Relaxed structures from a DFT study of these cases:
- (cyclopentadienyl)trimethoxohafnium adsorbed on a full inhibitor layer of (dimethylamino)trimethylsilane (bound by SiMe3(NMe2) → SiC5H14N* + ½ H2; 1.9 per nm²) on bare Ru(0001)
- the reaction HfCp(OMe)3 → Hf(C5H5)(OMe)2* + OMe* (HfCp(OMe)3 = (cyclopentadienyl)trimethoxohafnium) at a full inhibitor layer of (dimethylamino)trimethylsilane (bound by SiMe3(NMe2) → SiC5H14N* + ½ H2; 1.9 per nm²) on bare Ru(0001)
- the reaction HfCp(OMe)3 → C8H13HfO3* + H* (by C-H scission; HfCp(OMe)3 = (cyclopentadienyl)trimethoxohafnium) at a full inhibitor layer of (dimethylamino)trimethylsilane (bound by SiMe3(NMe2) → SiC5H14N* + ½ H2; 1.9 per nm²) on bare Ru(0001)
- the reaction [C5H14NSi]* + HfCp(OMe)3 → OMe* + [C5H14NSi]Hf(C5H5)(OMe)2* (HfCp(OMe)3 = (cyclopentadienyl)trimethoxohafnium) at a full inhibitor layer of (dimethylamino)trimethylsilane (bound by SiMe3(NMe2) → SiC5H14N* + ½ H2; 1.9 per nm²) on bare Ru(0001)
- (cyclopentadienyl)trimethoxohafnium adsorbed on a full inhibitor layer of (dimethylamino)trimethylsilane (bound by SiMe3(NMe2) → SiC5H14N* + ½ H2; 1.9 per nm²), less one molecule per cell, on bare Ru(0001)
- the reaction HfCp(OMe)3 → C8H13HfO3* + H* (by C-H scission; HfCp(OMe)3 = (cyclopentadienyl)trimethoxohafnium) at a full inhibitor layer of (dimethylamino)trimethylsilane (bound by SiMe3(NMe2) → SiC5H14N* + ½ H2; 1.9 per nm²), less one molecule per cell, on bare Ru(0001)

They can include metastable forms and reference structures, such as a clean host or a free molecule. Learned potentials proposed many of the starting structures, and made any amorphous part.

A slab (C18H42HfN2O3Ru100Si2), relaxed in r2SCAN+rVV10 with the first 50 atoms held:
168
Lattice="13.485 0 0 -6.7425 11.6784 0 0 0 25" pbc="T T F"
Ru 0 1.557 6
Ru 2.697 1.557 6
Ru 5.394 1.557 6
Ru 8.091 1.557 6
Ru 10.788 1.557 6
Ru -1.349 3.893 6
Ru 1.348 3.893 6
Ru 4.045 3.893 6
Ru 6.742 3.893 6
Ru 9.439 3.893 6
Ru -2.697 6.229 6
Ru 0 6.229 6
Ru 2.697 6.229 6
Ru 5.394 6.229 6
Ru 8.091 6.229 6
Ru -4.046 8.564 6
Ru -1.349 8.564 6
Ru 1.348 8.564 6
Ru 4.045 8.564 6
Ru 6.742 8.564 6
Ru -5.394 10.9 6
Ru -2.697 10.9 6
Ru 0 10.9 6
Ru 2.697 10.9 6
Ru 5.394 10.9 6
Ru 1.348 0.779 8.126
Ru 4.045 0.779 8.126
Ru 6.742 0.779 8.126
Ru 9.439 0.779 8.126
Ru 12.136 0.779 8.126
Ru 0 3.114 8.126
Ru 2.697 3.114 8.126
Ru 5.394 3.114 8.126
Ru 8.091 3.114 8.126
Ru 10.788 3.114 8.126
Ru -1.349 5.45 8.126
Ru 1.348 5.45 8.126
Ru 4.045 5.45 8.126
Ru 6.742 5.45 8.126
Ru 9.439 5.45 8.126
Ru -2.697 7.786 8.126
Ru 0 7.786 8.126
Ru 2.697 7.786 8.126
Ru 5.394 7.786 8.126
Ru 8.091 7.786 8.126
Ru -4.046 10.121 8.126
Ru -1.349 10.121 8.126
Ru 1.348 10.121 8.126
Ru 4.045 10.121 8.126
Ru 6.742 10.121 8.126
Ru 0.006 1.573 10.245
Ru 2.697 1.571 10.248
Ru 5.395 1.553 10.248
Ru 8.093 1.554 10.228
Ru 6.751 3.865 10.191
Ru 9.439 3.885 10.25
Ru 8.094 6.24 10.22
Ru -1.347 8.56 10.237
Ru 4.035 8.567 10.245
Ru -2.688 10.89 10.246
Ru 5.391 10.896 10.246
Ru 10.779 1.561 10.252
Ru -1.334 3.896 10.252
Ru 1.347 3.89 10.264
Ru 4.044 3.911 10.279
Ru -2.696 6.232 10.259
Ru 0.005 6.223 10.254
Ru 2.7 6.229 10.271
Ru 5.384 6.241 10.265
Ru -4.049 8.566 10.261
Ru 1.348 8.573 10.27
Ru 6.743 8.559 10.283
Ru -5.396 10.915 10.261
Ru 0.005 10.888 10.254
Ru 2.69 10.89 10.252
Ru 6.762 5.407 12.218
Ru 1.339 0.761 12.324
Ru 4.049 0.776 12.278
Ru 6.724 0.813 12.266
Ru 9.464 0.78 12.293
Ru 12.108 0.763 12.266
Ru 2.705 3.117 12.311
Ru 5.392 3.094 12.282
Ru 10.793 3.136 12.296
Ru -1.356 5.467 12.29
Ru 1.339 5.471 12.293
Ru 9.467 5.46 12.28
Ru -2.685 7.751 12.29
Ru -0.007 7.759 12.304
Ru 2.673 7.791 12.294
Ru -4.051 10.13 12.283
Ru -1.384 10.142 12.326
Ru 6.749 10.145 12.289
Ru 4.036 10.161 12.28
Ru -0.016 3.102 12.409
Ru 8.061 3.147 12.439
Ru 4.036 5.472 12.399
Ru 8.109 7.758 12.386
Ru 5.362 7.862 12.369
Ru 1.328 10.15 12.401
H 9.423 2.348 13.339
C 1.154 0.233 14.384
C 7.577 3.83 14.359
C -1.781 10.539 14.386
O 4.3 5.562 14.547
O 7.996 7.469 14.539
H 3.034 3.385 14.574
Hf 6.38 6.084 14.631
H 0.073 7.412 14.591
O 5.384 7.928 14.55
H -6.49 11.337 14.637
H -1.859 11.61 14.645
H 9.088 0.478 14.685
H 7.332 0.735 14.745
N -0.131 2.958 14.718
H 5.525 2.996 14.728
H 11.24 3.097 14.717
H -2.705 10.059 14.737
N 1.21 10.369 14.704
H 11.864 1.439 14.814
H 5.269 9.971 14.813
H -4.727 11.334 14.756
H 2.396 6.268 14.914
H -3.449 7.522 14.854
H 2.27 8.557 14.945
H 3.262 10.018 14.935
H 0.975 4.741 14.967
H -0.781 4.95 14.95
H 9.35 5.035 14.998
C 8.148 0.098 15.108
C 6.371 3.577 15.092
C 12.03 2.468 15.151
C 8.366 4.644 15.237
Si 1.145 1.815 15.331
C 0.033 4.305 15.298
C -4.394 7.825 15.337
C 5.725 9.085 15.277
H 6.807 9.237 15.309
C 2.319 9.591 15.283
H 3.579 1.9 15.356
C 2.8 2.668 15.38
C 3.342 6.078 15.439
Si -0.39 9.8 15.351
C -0.335 7.937 15.471
H -4.364 8.913 15.486
H -1.342 7.542 15.628
H 3.676 7.028 15.872
H 8.203 0.193 16.2
H 11.934 2.51 16.244
H 2.909 3.225 16.316
C 6.407 4.23 16.345
H 3.156 5.364 16.251
H 9.031 7.34 16.319
H 0.281 7.642 16.328
H 5.345 8.998 16.305
H 0.009 4.272 16.398
C 7.655 4.898 16.437
H 2.305 9.622 16.384
C 0.727 1.445 17.133
H 5.638 4.204 17.105
C -0.515 10.397 17.136
H -0.147 0.798 17.236
H -0.672 11.476 17.204
H 8.015 5.445 17.298
H 1.578 0.91 17.566
H -1.387 9.913 17.587
H 0.565 2.338 17.742
H 0.351 10.137 17.751

A slab (C18H42HfN2O3Ru100Si2), relaxed in r2SCAN+rVV10 with the first 50 atoms held:
168
Lattice="13.485 0 0 -6.7425 11.6784 0 0 0 25" pbc="T T F"
Ru 0 1.557 6
Ru 2.697 1.557 6
Ru 5.394 1.557 6
Ru 8.091 1.557 6
Ru 10.788 1.557 6
Ru -1.349 3.893 6
Ru 1.348 3.893 6
Ru 4.045 3.893 6
Ru 6.742 3.893 6
Ru 9.439 3.893 6
Ru -2.697 6.229 6
Ru 0 6.229 6
Ru 2.697 6.229 6
Ru 5.394 6.229 6
Ru 8.091 6.229 6
Ru -4.046 8.564 6
Ru -1.349 8.564 6
Ru 1.348 8.564 6
Ru 4.045 8.564 6
Ru 6.742 8.564 6
Ru -5.394 10.9 6
Ru -2.697 10.9 6
Ru 0 10.9 6
Ru 2.697 10.9 6
Ru 5.394 10.9 6
Ru 1.348 0.779 8.126
Ru 4.045 0.779 8.126
Ru 6.742 0.779 8.126
Ru 9.439 0.779 8.126
Ru 12.136 0.779 8.126
Ru 0 3.114 8.126
Ru 2.697 3.114 8.126
Ru 5.394 3.114 8.126
Ru 8.091 3.114 8.126
Ru 10.788 3.114 8.126
Ru -1.349 5.45 8.126
Ru 1.348 5.45 8.126
Ru 4.045 5.45 8.126
Ru 6.742 5.45 8.126
Ru 9.439 5.45 8.126
Ru -2.697 7.786 8.126
Ru 0 7.786 8.126
Ru 2.697 7.786 8.126
Ru 5.394 7.786 8.126
Ru 8.091 7.786 8.126
Ru -4.046 10.121 8.126
Ru -1.349 10.121 8.126
Ru 1.348 10.121 8.126
Ru 4.045 10.121 8.126
Ru 6.742 10.121 8.126
Ru 0.007 1.569 10.249
Ru 2.691 1.569 10.243
Ru 5.395 1.569 10.247
Ru 8.104 1.551 10.245
Ru 6.74 3.879 10.209
Ru 5.387 6.232 10.249
Ru 8.094 6.238 10.245
Ru -1.346 8.562 10.229
Ru 4.041 8.563 10.22
Ru -5.379 10.908 10.249
Ru 2.687 10.899 10.247
Ru 5.388 10.891 10.242
Ru 10.776 1.56 10.252
Ru -1.337 3.889 10.254
Ru 1.341 3.885 10.264
Ru 4.038 3.904 10.274
Ru 9.437 3.885 10.269
Ru -2.693 6.23 10.252
Ru 0.004 6.224 10.253
Ru 2.696 6.22 10.27
Ru -4.048 8.567 10.25
Ru 1.339 8.576 10.267
Ru 6.738 8.55 10.258
Ru -2.697 10.883 10.254
Ru 0.005 10.888 10.253
Ru 12.131 0.741 12.28
Ru 1.307 0.763 12.34
Ru 4.023 0.772 12.29
Ru 6.712 0.783 12.286
Ru 9.448 0.783 12.305
Ru 2.701 3.109 12.301
Ru 5.345 3.108 12.28
Ru 10.786 3.128 12.304
Ru 6.786 5.395 12.285
Ru -1.344 5.486 12.296
Ru 1.336 5.46 12.297
Ru 9.497 5.482 12.278
Ru -2.673 7.788 12.294
Ru -0.02 7.765 12.291
Ru 2.692 7.786 12.278
Ru 5.393 7.814 12.293
Ru -4.023 10.105 12.292
Ru 4.051 10.087 12.271
Ru 6.751 10.127 12.301
Ru -0.02 3.127 12.418
Ru 8.065 3.161 12.402
Ru 4.03 5.48 12.389
Ru 8.083 7.804 12.368
Ru 1.385 10.106 12.41
Ru -1.345 10.172 12.352
H 9.398 2.339 13.371
C 0.052 0.152 14.022
H 12.4 0.354 14.143
C -1.117 11.493 14.067
H 6.373 0.701 14.162
C 7.434 4.314 14.156
H 6.881 10.794 14.432
H 4.706 0.258 14.503
O 4.305 6.001 14.494
O 7.86 7.909 14.492
H 5.429 3.445 14.727
H 9.313 5.441 14.706
N 1.423 10.11 14.74
N -0.177 2.967 14.764
H -2.035 3.963 14.781
Hf 6.306 6.544 14.819
H 2.945 8.647 14.849
H 3.35 10.964 14.793
H 8.772 0.465 14.905
H 2.964 2.123 14.911
H 11.324 2.201 14.896
H 1.292 8.001 14.903
C 6.337 3.965 15.034
H 1.567 4.104 14.981
H 0.07 5.041 15.029
C 8.356 5.023 15.02
H -1.156 8.078 15.003
H -4.28 9.375 15.021
C -1.581 3.066 15.22
H 2.377 6.013 15.201
H -3.705 7.711 15.227
C 1.932 8.816 15.242
C 2.358 11.149 15.223
Si 0.58 1.404 15.296
C 0.546 4.108 15.349
C -4.587 8.359 15.32
Si -0.273 10.411 15.33
C 3.387 5.755 15.532
C 2.391 1.614 15.691
H 2.819 0.612 15.803
H 3.402 4.694 15.819
C -1.096 8.813 15.81
H -2.118 9.054 16.113
H 6.322 9.656 16.165
H -1.634 3.147 16.313
C 6.556 4.478 16.316
C 7.826 5.142 16.307
O 5.728 7.686 16.291
H 1.986 8.809 16.342
H 2.44 11.129 16.319
H 3.647 6.363 16.406
H 8.565 8.375 16.367
H 0.545 4.067 16.45
H 2.516 2.14 16.642
H -0.594 8.366 16.673
H 4.663 9.391 16.73
H 6.981 0.729 16.774
C 5.687 8.994 16.769
H 12.239 0.638 16.855
C -0.196 0.928 16.944
C -0.161 11.402 16.927
H 5.896 4.39 17.168
H 8.285 5.635 17.153
H -1.171 11.509 17.334
H 0.349 0.071 17.351
H -0.127 1.733 17.682
H 0.445 10.905 17.691
H 6.028 9.043 17.811

A slab (C10H28N2Ru100Si2), relaxed in r2SCAN+rVV10 with the first 50 atoms held:
142
Lattice="13.485 0 0 -6.7425 11.6784 0 0 0 25" pbc="T T F"
Ru 0 1.557 6
Ru 2.697 1.557 6
Ru 5.394 1.557 6
Ru 8.091 1.557 6
Ru 10.788 1.557 6
Ru -1.349 3.893 6
Ru 1.348 3.893 6
Ru 4.045 3.893 6
Ru 6.742 3.893 6
Ru 9.439 3.893 6
Ru -2.697 6.229 6
Ru 0 6.229 6
Ru 2.697 6.229 6
Ru 5.394 6.229 6
Ru 8.091 6.229 6
Ru -4.046 8.564 6
Ru -1.349 8.564 6
Ru 1.348 8.564 6
Ru 4.045 8.564 6
Ru 6.742 8.564 6
Ru -5.394 10.9 6
Ru -2.697 10.9 6
Ru 0 10.9 6
Ru 2.697 10.9 6
Ru 5.394 10.9 6
Ru 1.348 0.779 8.126
Ru 4.045 0.779 8.126
Ru 6.742 0.779 8.126
Ru 9.439 0.779 8.126
Ru 12.136 0.779 8.126
Ru 0 3.114 8.126
Ru 2.697 3.114 8.126
Ru 5.394 3.114 8.126
Ru 8.091 3.114 8.126
Ru 10.788 3.114 8.126
Ru -1.349 5.45 8.126
Ru 1.348 5.45 8.126
Ru 4.045 5.45 8.126
Ru 6.742 5.45 8.126
Ru 9.439 5.45 8.126
Ru -2.697 7.786 8.126
Ru 0 7.786 8.126
Ru 2.697 7.786 8.126
Ru 5.394 7.786 8.126
Ru 8.091 7.786 8.126
Ru -4.046 10.121 8.126
Ru -1.349 10.121 8.126
Ru 1.348 10.121 8.126
Ru 4.045 10.121 8.126
Ru 6.742 10.121 8.126
Ru 2.695 1.565 10.24
Ru 5.396 1.568 10.246
Ru 8.094 1.559 10.246
Ru 6.741 3.893 10.247
Ru -0.002 6.226 10.249
Ru -1.346 8.559 10.225
Ru 4.046 8.566 10.248
Ru -2.697 10.888 10.249
Ru 0.008 10.888 10.25
Ru 5.386 10.892 10.245
Ru 0.005 1.569 10.252
Ru 10.776 1.562 10.252
Ru -1.341 3.888 10.26
Ru 1.347 3.887 10.263
Ru 4.045 3.894 10.256
Ru 9.437 3.897 10.261
Ru -2.7 6.226 10.252
Ru 2.696 6.228 10.258
Ru 5.394 6.231 10.251
Ru 8.092 6.231 10.252
Ru -4.05 8.565 10.251
Ru 1.341 8.571 10.26
Ru 6.741 8.558 10.259
Ru -5.385 10.908 10.256
Ru 2.688 10.895 10.257
Ru 12.125 0.748 12.294
Ru 1.3 0.761 12.336
Ru 4.039 0.767 12.3
Ru 6.721 0.797 12.299
Ru 9.441 0.803 12.295
Ru 2.723 3.12 12.295
Ru 8.098 3.127 12.303
Ru 10.75 3.124 12.298
Ru 5.382 3.153 12.301
Ru 4.047 5.449 12.306
Ru 6.743 5.442 12.305
Ru -1.362 5.481 12.291
Ru 1.356 5.471 12.295
Ru 9.44 5.457 12.304
Ru -2.704 7.786 12.299
Ru -0.019 7.762 12.29
Ru 2.711 7.767 12.295
Ru 5.388 7.777 12.307
Ru 8.097 7.781 12.305
Ru -4.043 10.08 12.301
Ru 4.044 10.092 12.287
Ru 6.76 10.111 12.319
Ru -1.354 10.166 12.331
Ru 0.011 3.146 12.406
Ru 1.376 10.096 12.412
C 0.048 0.228 14.034
C -1.177 11.505 14.03
H 12.395 0.449 14.153
H 6.333 0.686 14.172
H 4.646 0.273 14.469
H 6.868 10.882 14.47
N 0.001 3.113 14.724
N 1.33 10.112 14.729
H 11.423 2.59 14.834
H -1.726 4.329 14.812
H -1.048 7.927 14.836
H 3.209 11.065 14.836
H 8.573 0.501 14.863
H 3.05 2.023 14.936
H 1.876 4.097 14.95
H 0.463 5.163 14.915
H 1.322 7.996 14.933
H 2.925 8.744 14.951
C -1.38 3.365 15.2
C 2.193 11.21 15.222
Si 0.615 1.491 15.289
C 0.842 4.2 15.278
C 1.888 8.857 15.287
Si -0.4 10.33 15.264
C -1.217 8.69 15.602
H -2.3 8.847 15.645
C 2.43 1.555 15.704
H 2.771 0.52 15.815
H -1.423 3.392 16.296
H 2.231 11.222 16.318
H 0.803 4.205 16.378
H 1.878 8.879 16.387
H -0.893 8.3 16.573
H 2.592 2.067 16.657
H 12.168 0.932 16.801
H 6.724 0.562 16.858
C -0.242 1.085 16.912
C -0.383 11.213 16.923
H 0.184 0.153 17.296
H -1.411 11.254 17.296
H -0.083 1.851 17.676
H 0.21 10.685 17.675
